Relaxed structures: amorphous As11Ge11Se78

A learned potential made each cell by melting and quenching, and DFT then relaxed it at 0 K.

A cell of the glass, with its volume free (As10Ge11Se76), relaxed in r2SCAN+rVV10:
97
Lattice="14.5461 0 0 0 14.5461 0 0 0 14.5461" pbc="T T T"
Se 12.053 9.402 0.165
Se 14.413 6.525 0.299
Se 4.572 1.775 0.416
Se 14.304 8.888 0.512
Se 14.507 1.496 0.89
Se 8.115 11.506 0.855
As 6.44 3.104 1.109
Se 8.613 6.092 1.051
Se 11.367 13.586 1.113
Se 9.435 0.371 1.28
Se 1.325 3.289 1.693
Se 4.986 12.297 1.801
Se 10.794 9.028 2.124
Se 2.941 13.392 2.164
Se 10.517 6.71 2.286
Se 11.865 2.617 2.481
Ge 4.004 0.948 2.557
Se 5.302 4.545 2.644
Ge 6.97 6.232 2.81
Se 5.78 8.308 2.973
Ge 11.796 13.665 3.438
Se 2.333 2.37 3.593
Se 6.107 0.676 3.746
Se 9.931 3.114 3.77
Se 0.857 6.477 3.839
Se 13.028 1.142 3.881
Se 5.553 11.547 3.946
Se 13.172 11.764 3.852
Se 14.153 8.458 4.104
Se 9.758 13.711 4.69
Se 8.817 10.208 4.79
Ge 7.144 8.498 4.913
Se 8 6.292 4.958
Se 5.449 13.587 5.237
Se 11.933 5.75 5.291
Se 1.51 13.504 5.337
Se 10.658 8.974 5.641
As 11.238 3.484 5.738
Ge 14.257 5.546 5.728
Se 2.801 9.627 5.749
Ge 14.058 12.449 5.983
Se 4.038 5.897 6.064
Se 0.041 3.251 6.158
Ge 0.588 8.91 6.233
Se 3.558 1.803 6.481
As 10.758 12.539 6.546
Se 9.264 4.042 7.009
Ge 4.07 8.092 6.984
Se 6.189 9.149 6.973
Se 12.637 13.996 7.071
As 2.647 14.285 7.356
Se 5.737 5.088 7.484
Se 14.015 10.596 7.461
Se 8.006 0.481 7.632
Se 0.347 6.947 7.56
Se 9.863 8.045 7.618
As 1.862 3.066 7.753
Se 9.178 13.139 8.307
Se 0.976 1.001 8.623
Ge 9.241 2.274 8.602
As 12.114 4.026 9.141
Se 3.297 8.311 9.234
Se 11.438 1.688 9.299
Se 9.837 9.599 9.416
Se 4.576 4.549 9.462
Se 3.205 11.86 9.733
As 8.914 5.469 9.892
Se 4.489 1.054 9.973
Se 7.85 3.278 10.227
Se 14.212 3.662 10.343
Se 12.391 11.942 10.29
Ge 4.433 6.653 10.493
Se 6.459 7.926 10.622
Se 0.358 9.305 10.628
Se 0.087 5.896 10.917
Se 11.231 8.543 11.002
Se 10.956 4.942 11.055
Se 14.276 13.138 11.107
Se 6.314 14.517 11.092
As 5.076 11.294 11.165
Ge 1.386 11.377 11.165
Se 3.43 2.179 11.681
As 12.906 10.121 11.748
Se 8.08 6.699 11.784
Se 9.676 11.26 12.324
Se 9.016 13.536 12.394
Se 3.254 6.051 12.508
Se 5.078 13.219 12.599
Se 2.122 0.404 12.651
Se 3.972 9.862 12.763
Se 13.257 6.122 12.877
Se 0.191 1.683 13.137
Se 7.808 10.331 13.408
Se 2.242 11.316 13.4
Se 6.502 4.47 13.612
Se 5.096 6.289 13.953
As 7.803 13.742 14.507

A cell of the glass, with its volume free (As12Ge11Se79), relaxed in r2SCAN+rVV10:
102
Lattice="14.5956 0 0 0 14.5956 0 0 0 14.5956" pbc="T T T"
Se 5.414 10.916 0.153
Se 6.223 7.262 0.285
Se 1.745 12.17 0.346
As 5.146 13.291 0.291
Se 1.038 8.208 0.433
Se 8.483 6.721 0.782
Ge 14.049 11.938 0.984
Se 12.899 14.003 1.03
Se 7.368 14.074 1.037
Se 0.077 4.881 1.227
Se 3.072 7.872 1.539
Se 8.452 10.641 1.73
Se 5.591 3.139 1.828
Se 14.122 7.078 1.82
Se 9.552 1.828 1.939
As 10.821 10.716 2.411
Se 11.66 2.675 2.543
Ge 8.576 8.42 2.48
As 2.186 12.946 2.586
Se 4.57 13.171 2.641
Se 1.473 0.675 2.652
Se 13.949 10.561 2.97
Se 3.289 9.582 3.131
Se 11.207 4.873 3.203
Se 10.789 8.441 3.325
Se 4.79 4.665 3.454
As 7.025 5.576 3.808
Se 8.243 2.402 3.88
Se 6.726 7.981 3.899
Se 9.088 13.436 4.19
Se 10.817 11.925 4.543
Se 0.8 3.963 4.608
Se 4.576 1.027 4.725
Se 7.188 12.181 4.737
Se 2.268 0.42 4.831
Se 0.328 11.632 4.874
Ge 2.607 8.591 5.191
Ge 10.642 4.349 5.484
Se 0.389 7.778 5.546
Se 9.739 2.144 5.644
Se 13.197 0.881 5.689
Se 3.757 6.573 5.748
Ge 1.53 5.736 5.993
Se 7.158 5.161 6.193
Ge 13.995 3.019 6.332
Se 9.271 6.158 6.258
Se 4.529 2.633 6.406
Se 13.615 10.736 6.623
Se 3.176 10.423 6.652
Se 6.792 12.465 7.024
Se 12.383 4.619 7.057
Se 14.48 14.335 7.431
Se 10.649 13.544 7.691
Se 4.385 0.649 7.809
Ge 12.827 12.623 7.891
Se 8.078 10.728 7.953
Se 0.854 2.798 8.195
Se 4.593 9.437 8.218
Se 1.136 5.146 8.272
Se 7.649 1.452 8.469
Se 1.85 12.77 9.036
Se 11.197 7.564 9.05
As 9.74 11.918 9.248
Se 2.72 8.362 9.324
Se 9.385 2.688 9.444
As 0.66 10.695 9.596
As 8.336 4.894 9.667
Se 12.915 11.376 9.927
Se 4.022 1.254 10.035
Se 9.242 8.429 10.029
Se 6.045 4.28 10.171
Se 8.273 13.506 10.307
Ge 6.295 1.938 10.389
Se 3.452 6.432 10.36
Se 13.042 4.876 10.706
Ge 12.491 7.176 11.006
Se 0.062 7.919 11.449
Se 6.297 9.38 11.443
As 2.283 13.139 11.42
Se 4.667 12.552 11.492
Se 13.246 14.032 11.534
Se 13.209 1.803 11.758
Se 0.865 2.329 11.787
Se 9.407 5.001 11.804
Se 1.286 11.003 11.929
As 0.379 5.376 12.052
As 9.133 7.361 12.215
Se 8.146 12.322 12.389
As 6.142 7.17 12.451
Se 3.747 6.924 12.648
As 4.424 10.427 12.572
Se 6.947 1.693 12.675
Se 11.34 7.749 12.99
Se 10.351 0.886 13.389
Se 10.983 11.475 13.407
Ge 11.892 13.67 13.48
Ge 8.227 14.425 13.454
Se 3.737 1.928 13.685
Se 13.476 4.759 13.818
Se 13.083 10.452 14.015
Se 1.429 1.894 14.085
Se 4.633 3.981 14.43

A cell of the glass, with its volume free (As10Ge11Se76), relaxed in r2SCAN+rVV10:
97
Lattice="14.328 0 0 0 14.328 0 0 0 14.328" pbc="T T T"
Se 5.673 0.09 0.046
Se 9.964 9.913 0.417
Se 1.122 3.983 0.654
Se 1.808 10.781 0.839
Se 1.901 0.121 0.854
Ge 7.781 13.706 0.873
Se 12.637 0.41 1.087
Se 11.437 2.43 1.131
Se 4.451 5.367 1.396
Se 3.989 11.16 1.551
Se 11.287 12.909 1.709
Se 1.539 7.507 1.845
Se 0.708 12.634 1.775
Se 6.849 8.305 2.078
Se 7.653 11.702 2.151
As 2.205 5.246 2.404
Se 12.148 7.339 2.561
Se 8.246 0.886 2.682
Se 10.034 6.434 2.885
Ge 4.973 7.095 2.928
Se 2.976 8.336 3.502
Se 4.27 0.681 3.768
Se 6.334 3.992 3.912
Se 10.245 4.3 3.893
Ge 7.537 13.305 3.912
Se 13.024 2.948 4.079
Se 0.776 1.817 4.168
Se 12.644 9.048 4.17
As 10.38 9.867 4.337
Se 5.28 13.145 4.725
Se 5.36 5.914 4.968
Se 10.894 12.187 5.016
Se 0.049 12.2 5.201
Se 1.007 5.969 5.269
Se 6.135 9.734 5.478
Se 3.989 2.041 5.687
Se 7.434 3.079 5.737
Se 7.778 8.033 5.682
Ge 13.668 4.38 5.868
Se 8.763 12.685 5.871
Se 9.317 4.5 6.043
Se 1.481 10.495 6.004
As 0.441 0.928 6.376
Se 9.723 9.07 6.502
Se 12.08 5.958 6.665
As 14.059 7.377 6.767
Se 2.738 0.549 7.002
Se 3.621 7.926 7.215
As 13.096 12.723 7.221
Se 0.121 2.987 7.631
Ge 5.275 9.578 7.727
Se 12.655 10.425 7.856
As 6.424 0.29 8.04
Se 10.359 0.318 8.289
As 0.701 10.364 8.295
Se 4.232 11.618 8.387
Se 3.163 4.356 8.541
Se 0.397 6.189 8.796
Se 0.665 12.738 8.761
Se 5.444 3.756 8.889
Ge 2.737 6.683 9.072
Se 7.292 6.79 9.229
Se 8.285 1.053 9.33
As 11.722 3.352 9.34
Se 7.048 9.112 9.253
Se 6.153 12.611 9.382
Se 5.193 1.558 9.734
Se 11.635 1.048 10.103
Se 12.279 7.831 10.102
Se 9.788 4.551 10.383
Se 2.003 7.937 10.978
Se 10.584 9.219 10.997
Se 13.189 4.118 11.125
Ge 11.563 5.846 11.284
As 5.996 6.634 11.311
Se 1.084 1.439 11.411
Se 14.122 10.826 11.681
Se 6.138 4.248 11.83
Se 2.879 2.948 11.857
Se 3.674 9.255 11.867
Se 3.362 12.692 12.023
Se 13.705 12.972 12.498
Se 7.72 7.441 12.765
Ge 1.546 13.934 12.864
Se 6.485 10.784 13.115
Ge 11.367 8.789 13.185
Se 9.035 13.389 13.204
Se 10.629 2.86 13.309
Se 8.365 2.205 13.484
Se 13.7 9.379 13.474
Se 11.242 6.444 13.567
Se 4.023 7.744 13.702
As 10.87 11.999 13.86
Ge 4.778 12.267 13.918
Se 7.07 4.066 14.018
Ge 6.18 8.62 14.128
Se 3.027 2.815 14.162

A cell of the glass, with its volume free (As12Ge11Se80), relaxed in r2SCAN+rVV10:
103
Lattice="14.6898 0 0 0 14.6898 0 0 0 14.6898" pbc="T T T"
Se 12.719 10.713 0.037
As 3.21 7.219 0.063
Ge 2.905 2.254 0.239
As 10.359 11.318 0.193
Se 1.346 12.443 0.198
As 3.546 13.495 0.15
Se 7.388 9.303 0.346
Se 1.367 8.702 0.352
Se 8.463 5.259 0.622
Se 10.555 13.62 0.935
Se 7.45 1.066 0.975
Ge 10.273 3.701 0.992
Se 12.365 4.9 0.958
Se 2.071 4.044 1.549
Se 3.061 0.486 1.809
Se 4.764 12.124 1.78
As 8.273 13.637 1.771
Se 10.223 8.241 2.152
Se 3.515 7.231 2.441
Ge 8.781 6.382 2.674
As 5.157 5.497 2.78
Se 13.731 13.003 3.001
Se 13.58 8.64 3.141
Se 14.055 2.162 3.157
Se 9.832 2.969 3.241
Se 7.998 10.841 3.464
Se 6.797 6.974 3.812
Se 0.932 9.594 3.794
Se 8.6 0.024 3.919
Se 10.442 5.16 3.882
As 10.081 9.745 4.022
Ge 13.838 0.192 4.429
Se 0.302 5.096 4.504
As 10.574 13.439 4.473
Ge 0.195 11.669 4.631
Se 3.116 2.903 4.687
As 13.278 3.534 5.001
Se 4.247 4.927 4.972
Se 2.189 12.881 4.958
Se 12.649 8.014 5.218
Se 4.785 1.315 5.327
Se 11.794 0.468 5.667
Ge 7.837 11.514 5.733
Se 9.335 8.247 5.807
Se 1.019 0.054 5.955
As 14.525 6.815 6.131
Se 5.943 12.87 6.124
Se 13.139 11.605 6.249
Se 9.816 12.472 6.573
Se 9.465 4.008 6.817
Se 7.181 4.467 6.904
Se 7.63 9.46 6.96
Se 14.143 2.303 7.078
Se 5.084 1.932 7.54
Se 12.931 5.733 7.568
Se 5.035 7.554 7.628
Se 1.491 9.729 7.792
Se 1.138 3.689 7.885
Se 2.923 11.588 7.861
Ge 14.181 10.93 8.283
Se 6.648 13.316 8.316
Se 6.95 6.397 8.358
Se 3.138 6.489 8.528
Se 9.778 0.754 8.684
Se 10.42 3.076 8.743
Se 3.475 0.632 8.816
Se 12.628 13.939 8.929
Se 10.645 9.332 9.064
Se 14.482 5.108 9.218
Se 13.007 9.115 9.367
Se 6.178 11.298 9.402
Se 14.67 12.886 9.567
Se 3.911 11.455 10.008
Se 9.881 6.129 10.112
Se 5.199 4.302 10.257
Se 7.393 3.399 10.584
Se 4.734 0.422 10.757
Se 9.55 0.15 10.923
Se 12.772 2.256 10.921
Se 3.164 7.029 10.857
Ge 11.964 0.034 11.102
As 10.031 8.327 11.191
Se 7.663 8.921 11.202
Se 1.091 7.91 11.417
Se 1.787 2.8 11.48
Ge 4.155 2.617 11.581
Se 1.028 10.274 11.6
Se 8.679 4.895 11.774
As 12.66 11.459 12.424
Se 10.218 11.513 12.46
As 11.917 3.623 12.724
Se 4.317 10.341 12.985
Se 13.053 13.801 12.964
Se 7.028 7.884 13.186
Se 1.464 1.315 13.273
Se 7.294 12.635 13.47
Se 6.382 0.098 13.729
Ge 2.084 10.52 13.749
Se 10.198 2.237 13.82
Se 4.899 2.977 13.836
Se 13.568 3.282 14.425
Se 1.529 5.447 14.469
Ge 5.831 11.09 14.646

A cell of the glass, with its volume free (As10Ge11Se76), relaxed in r2SCAN+rVV10:
97
Lattice="14.2646 0 0 0 14.2646 0 0 0 14.2646" pbc="T T T"
Se 11.541 5.654 0.079
Se 2.792 8.018 0.114
Se 0.511 4.348 0.404
Ge 4.334 0.342 0.644
Ge 9.586 6.93 0.61
Se 8.555 12.358 0.743
Se 2.335 13.354 1.03
Se 10.046 1.275 1.139
As 6.237 6.787 1.095
As 1.494 2.272 1.233
Ge 3.296 11.186 1.287
Se 12.576 8.267 1.709
Se 1.277 6 1.904
As 8.912 10.328 1.983
Se 5.523 11.342 2.03
Se 12.792 10.589 2.063
Se 5.947 4.846 2.507
Se 5.563 0.718 2.63
As 8.341 4.499 2.822
Se 9.209 6.779 2.944
Ge 11.535 1.213 2.975
Se 13.454 14.082 2.953
Se 1.966 10.383 3.063
Se 2.425 3.262 3.237
Se 13.801 6.865 3.223
Se 10.86 11.154 3.238
Se 12.169 3.488 3.401
As 2.957 8.266 3.715
Ge 3.738 1.423 3.974
Se 5.336 8.848 4.021
Se 9.754 0.626 4.482
As 0.376 0.897 4.845
Se 2.414 13.89 4.797
Se 8.251 4.34 5.231
Se 4.085 5.707 5.317
Se 4.864 2.567 5.726
Ge 9.808 2.63 5.741
Se 12.133 3.22 5.729
Se 11.388 9.259 5.705
Se 8.294 11.513 5.661
Se 5.745 7.284 5.788
Se 1.924 8.632 5.877
Se 9.011 9.332 6.004
Se 0.742 5.246 6.235
Se 6.26 0.716 6.342
Se 0.106 11.728 6.584
Se 13.744 13.98 6.749
As 2.591 6.601 6.997
Se 1.518 3.207 7.108
Se 3.817 10.982 7.198
Se 11.229 6.033 7.374
Se 12.061 8.203 7.693
Se 8.304 12.606 7.768
Se 9.514 2.238 8.049
Ge 7.17 1.863 8.22
Se 9.071 6.147 8.234
Se 1.696 11.289 8.25
Se 10.549 13.204 8.156
Se 5.125 12.412 8.488
Se 6.027 3.945 8.622
Se 14.24 2.727 8.817
Se 11.398 11.185 8.967
Se 4.874 7.228 9.514
Se 7.441 9.745 9.751
Se 1.146 7.544 9.916
Se 3.399 1.224 9.994
Se 7.122 0.516 10.189
Se 13.902 13.148 10.223
Se 3.211 8.745 10.305
Ge 4.625 3.229 10.409
Se 5.769 11.274 10.461
Ge 1.564 2.64 10.577
Se 11.312 4.099 10.635
As 9.368 5.55 10.584
Se 14.084 9.29 10.692
Se 13.254 5.433 10.842
Se 2.792 4.67 10.865
Se 6.62 7.878 10.922
Se 10.767 11.128 11.232
Se 10.288 7.672 11.251
Se 7.962 2.3 11.481
Ge 12.215 12.915 11.86
Se 10.56 0.365 11.981
As 0.971 13.814 12.166
Se 0.17 1.882 12.348
Se 5.955 3.136 12.398
Ge 12.203 6.888 12.413
Se 13.643 8.709 12.946
Se 5.634 13.637 13.19
Se 3.199 10.178 13.408
Se 11.211 2.013 13.502
Se 13.69 12.826 13.721
Se 7.818 5.811 13.781
Se 4.39 6.417 13.811
Se 3.47 2.379 14.08
As 6.471 11.532 14.086
Se 9.719 9.24 14.257

A cell of the glass, with its volume free (As12Ge11Se80), relaxed in r2SCAN+rVV10:
103
Lattice="14.6148 0 0 0 14.6148 0 0 0 14.6148" pbc="T T T"
Se 8.827 0.881 0.288
Se 12.485 3.527 0.286
Ge 6.631 6.54 0.743
Se 10.713 4.922 0.934
As 7.113 13.928 0.854
Se 8.178 11.715 0.991
Se 0.274 13.896 1.037
As 14.351 4.776 1.223
Se 13.442 8.198 1.2
Se 3.614 11.976 1.211
Se 7.803 2.689 1.428
Se 2.565 9.921 1.418
Se 11.842 11.649 1.698
Se 5.011 5.116 1.767
Se 0.991 2.791 1.867
Se 8.413 7.152 2.221
Se 11.822 0.948 2.476
Ge 1.965 13.064 2.547
Ge 13.06 13.563 2.494
As 9.711 3.547 2.659
Se 9.71 11.841 2.726
Se 12.255 8.131 3.272
Se 1.203 7.552 3.426
Se 2.277 3.895 3.453
Se 3.266 0.074 3.683
Se 8.399 5.321 3.697
Se 5.888 8.822 3.796
Se 0.804 11.386 3.785
Se 10.239 0.344 4.149
Se 13.37 4.725 4.234
As 13.834 7.077 4.725
Se 4.008 9.868 4.734
Se 14.056 13.127 4.652
Se 9.506 9.097 5.061
Ge 2.654 7.93 5.276
As 0.767 4.05 5.373
Se 0.008 1.758 5.477
Se 3.958 5.965 5.502
Ge 2.164 0.798 5.668
Ge 7.278 8.625 5.748
Se 6.86 0.968 5.806
Se 11.173 1.474 5.946
Se 10.294 3.698 6.083
Se 7.437 13.318 6.084
Se 10.84 7.534 6.227
Se 11.585 12.095 6.454
Se 3.613 2.426 6.634
Se 7.281 6.522 6.894
Se 4.42 13.364 7.187
Se 1.431 8.174 7.336
Se 6.334 10.159 7.306
Se 2.115 13.743 7.359
As 4.959 6.849 7.527
As 5.266 1.013 7.66
As 9.135 13.828 7.738
Se 13.226 5.425 7.773
Se 11.949 8.83 7.832
Se 13.709 12.171 7.761
Se 9.978 11.588 8.036
Se 2.145 10.247 8.17
Se 9.822 3.718 8.386
As 12.227 3.398 8.716
Se 5.051 4.95 9.005
Se 7.543 8.973 8.995
Se 11.43 0.386 9.437
Se 4.018 9.911 9.543
Se 7.7 14.032 9.729
Se 10.757 8.149 9.752
Ge 14.252 5.522 9.905
Se 13.213 11.607 9.932
Se 1.592 4.155 10.16
Se 0.276 0.587 10.293
Se 3.429 5.547 10.587
Se 0.057 7.705 10.727
Se 7.639 10.608 10.768
Ge 13.006 13.861 10.778
Se 3.733 14.269 10.83
Ge 9.572 0.22 10.949
Se 7.232 2.901 10.861
Se 12.646 4.126 11.005
Ge 12.429 8.083 11.416
Se 3.271 9.071 11.581
Se 9.376 2.5 11.686
Se 8.345 8.827 12.113
As 1.624 14.344 12.075
As 6.292 7.566 12.354
Se 2.205 11.013 12.522
Se 10.139 13.215 12.616
Ge 4.967 0.353 12.726
Se 5.828 2.582 12.688
Se 12.401 10.022 12.812
Se 11.409 6.665 12.999
Se 12.302 14.036 13.046
Se 1.891 1.837 13.173
Se 6.45 13.187 13.247
Se 7.577 5.746 13.336
Se 0.474 5.238 13.58
Se 2.345 6.548 14.087
Se 0.947 10.06 14.19
Se 3.961 4.814 14.322
Se 5.477 8.42 14.466
As 11.433 8.578 14.5
Se 3.501 0.847 14.58
